Relaxed crystal structures

CsIBr2 (R-3m), relaxed in r2SCAN+rVV10:
{"group": "R-3m", "cell": {"a": 6.441, "c": 12.819}, "sites": [["Cs", "3a", 0, 0, 0], ["I", "3b", 0, 0, 0.5], ["Br", "6c", 0, 0, 0.2885]]}

ZnIBr (I212121), relaxed in r2SCAN+rVV10:
{"group": "I2_12_12_1", "cell": {"a": 5.934, "b": 6.074, "c": 10.917}, "sites": [["Zn", "4c", 0, 0.25, 0.1204], ["I", "4a", 0.2628, 0, 0.25], ["Br", "4b", 0.25, 0.4826, 0]]}

AlI2Br (Cmc21), relaxed in r2SCAN+rVV10:
{"group": "Cmc2_1", "cell": {"a": 13.638, "b": 7.068, "c": 6.445}, "sites": [["Al", "4a", 0, 0.1657, 0.5], ["Br", "4a", 0, 0.1614, 0.8813], ["I", "8b", 0.1574, 0.3061, 0.3908]]}

LuI2Br (C2/m), relaxed in r2SCAN+rVV10:
{"group": "C2/m", "cell": {"a": 7.324, "b": 12.316, "c": 7.27, "beta": 108.87}, "sites": [["Lu", "4g", 0, 0.1627, 0], ["Br", "4i", 0.2144, 0, 0.228], ["I", "8j", 0.2511, 0.3305, 0.2503]]}

ZnIBr (C2/m), relaxed in r2SCAN:
{"group": "I2/m", "cell": {"a": 11.748, "b": 6.476, "c": 5.951, "beta": 90.31}, "sites": [["Zn", "4g", 0, 0.254, 0], ["I", "4i", 0.1287, 0, 0.2313], ["Br", "4i", 0.3919, 0, 0.7251]]}

ZnIBr (P2221), relaxed in r2SCAN+rVV10:
{"group": "P222_1", "cell": {"a": 6.193, "b": 5.493, "c": 5.739}, "sites": [["Zn", "2c", 0, 0.2567, 0.25], ["I", "2a", 0.2669, 0, 0], ["Br", "2b", 0.7672, 0.5, 0]]}

CdIBr (C2/m), relaxed in r2SCAN+rVV10:
{"group": "I2/m", "cell": {"a": 13.361, "b": 7.087, "c": 4.507, "beta": 90.19}, "sites": [["Cd", "4g", 0, 0.2499, 0], ["I", "4i", 0.1352, 0, 0.2777], ["Br", "4i", 0.3837, 0, 0.7685]]}
